Relaxed structures: In0.5625Al0.4375As0.3125Sb0.6875/Al0.3125Ga0.6875Sb on InAs(001)

Each layer is strained to the substrate's lattice, and an alloy is one quasirandom cell.

Bulk In0.5625Al0.4375As0.3125Sb0.6875, strained in its (001) plane (7 Al, 5 As, 9 In and 11 Sb atoms), relaxed in r2SCAN+rVV10:
32
Lattice="8.6069 0 0 0 8.6069 0 0 0 12.6986" pbc="T T T"
Al 0.149 4.384 0.792
In 0.04 8.551 0.848
Al 4.151 4.276 0.884
Al 4.265 0.028 0.973
Sb 6.479 4.301 2.177
As 6.379 0.022 2.275
As 2.118 4.202 2.306
As 2.226 0.106 2.389
In 2.182 6.437 3.745
Al 2.087 2.167 3.807
In 6.406 6.522 3.829
In 6.522 2.105 3.907
As 0.14 2.14 5.338
Sb 0.023 6.477 5.444
Sb 4.185 2.221 5.479
Sb 4.262 6.37 5.561
In 0.087 0.124 7.038
In 0.065 4.189 7.014
Al 4.247 4.286 7.146
In 4.24 0 7.176
Sb 6.408 4.301 8.637
Sb 2.203 4.314 8.837
Sb 6.512 8.599 8.752
Sb 2.107 8.583 8.941
Al 2.175 2.162 10.38
In 6.414 2.187 10.408
Al 2.06 6.429 10.486
In 6.542 6.407 10.486
Sb 0.09 2.244 11.96
As 0.121 6.365 12.014
Sb 4.196 2.129 12.061
Sb 4.199 6.474 12.088

A superlattice of the two layers (20 Al, 9 As, 15 Ga, 13 In and 39 Sb atoms), relaxed in r2SCAN:
96
Lattice="8.6069 0 0 0 8.6069 0 0 0 37.5487" pbc="T T T"
In 0.009 0.025 0.844
Al 0.134 4.271 0.756
Al 4.162 4.254 0.765
Al 4.274 0.052 0.878
Sb 6.457 4.27 2.133
As 2.141 4.172 2.225
As 6.346 0.048 2.256
As 2.241 0.126 2.32
In 2.179 6.433 3.661
Al 2.106 2.165 3.77
In 6.396 6.515 3.768
In 6.493 2.109 3.907
As 0.143 2.142 5.299
Sb 0.024 6.475 5.382
Sb 4.168 2.223 5.485
Sb 4.249 6.366 5.509
In 0.093 0.118 7.001
In 0.072 4.196 6.981
Al 4.242 4.301 7.128
In 4.239 8.591 7.157
Sb 6.409 4.307 8.615
Sb 6.516 8.598 8.733
Sb 2.204 4.32 8.824
Sb 2.105 8.582 8.928
Al 2.176 2.165 10.37
In 6.407 2.19 10.395
Al 2.062 6.43 10.482
In 6.537 6.407 10.479
Sb 0.09 2.256 11.952
As 0.122 6.362 12.006
Sb 4.19 2.133 12.07
Sb 4.195 6.476 12.102
Al 0.152 4.39 13.498
In 0.043 8.553 13.528
Al 4.145 4.278 13.608
Al 4.258 0.032 13.693
Sb 6.487 4.31 14.893
As 6.397 0.019 14.969
As 2.107 4.213 15.043
As 2.204 0.105 15.108
Al 2.06 2.164 16.539
In 2.162 6.448 16.503
In 6.43 6.534 16.548
In 6.56 2.099 16.601
As 0.128 2.138 18.137
Sb 4.212 2.161 18.143
Sb 0.011 6.475 18.246
Sb 4.283 6.45 18.29
Al 0.052 0.135 19.642
Al 0.029 4.174 19.605
Al 4.273 0.043 19.748
Ga 4.297 4.261 19.749
Sb 6.491 0.044 21.212
Sb 6.494 4.26 21.214
Sb 2.133 0.035 21.3
Sb 2.132 4.275 21.259
Ga 6.487 6.455 22.728
Al 6.462 2.151 22.825
Ga 2.131 6.447 22.786
Ga 2.151 2.166 22.852
Sb 4.322 6.453 24.29
Sb 8.597 6.453 24.338
Sb 0.004 2.156 24.384
Sb 4.305 2.156 24.373
Ga 4.309 4.324 25.883
Ga 8.605 4.315 25.901
Ga 0 8.597 25.899
Ga 4.308 8.588 25.879
Sb 2.157 4.317 27.43
Sb 6.453 4.309 27.436
Sb 2.159 8.591 27.43
Sb 6.452 8.601 27.438
Al 2.152 2.151 28.985
Ga 6.45 2.155 28.977
Ga 2.155 6.453 28.982
Ga 6.454 6.451 28.98
Sb 4.315 2.152 30.54
Sb 8.591 2.153 30.544
Sb 4.306 6.451 30.523
Sb 8.605 6.451 30.523
Ga 4.305 4.312 32.074
Al 8.6 4.315 32.106
Al 4.323 8.595 32.095
Al 8.585 8.592 32.097
Sb 2.177 4.31 33.639
Sb 2.154 8.595 33.62
Sb 6.425 4.325 33.653
Sb 6.45 8.573 33.695
Ga 2.173 2.133 35.153
Al 6.428 2.163 35.197
Ga 2.183 6.469 35.187
Ga 6.418 6.43 35.276
Sb 0.024 2.214 36.667
Sb 0.039 6.389 36.726
Sb 4.272 2.123 36.751
Sb 4.254 6.48 36.846
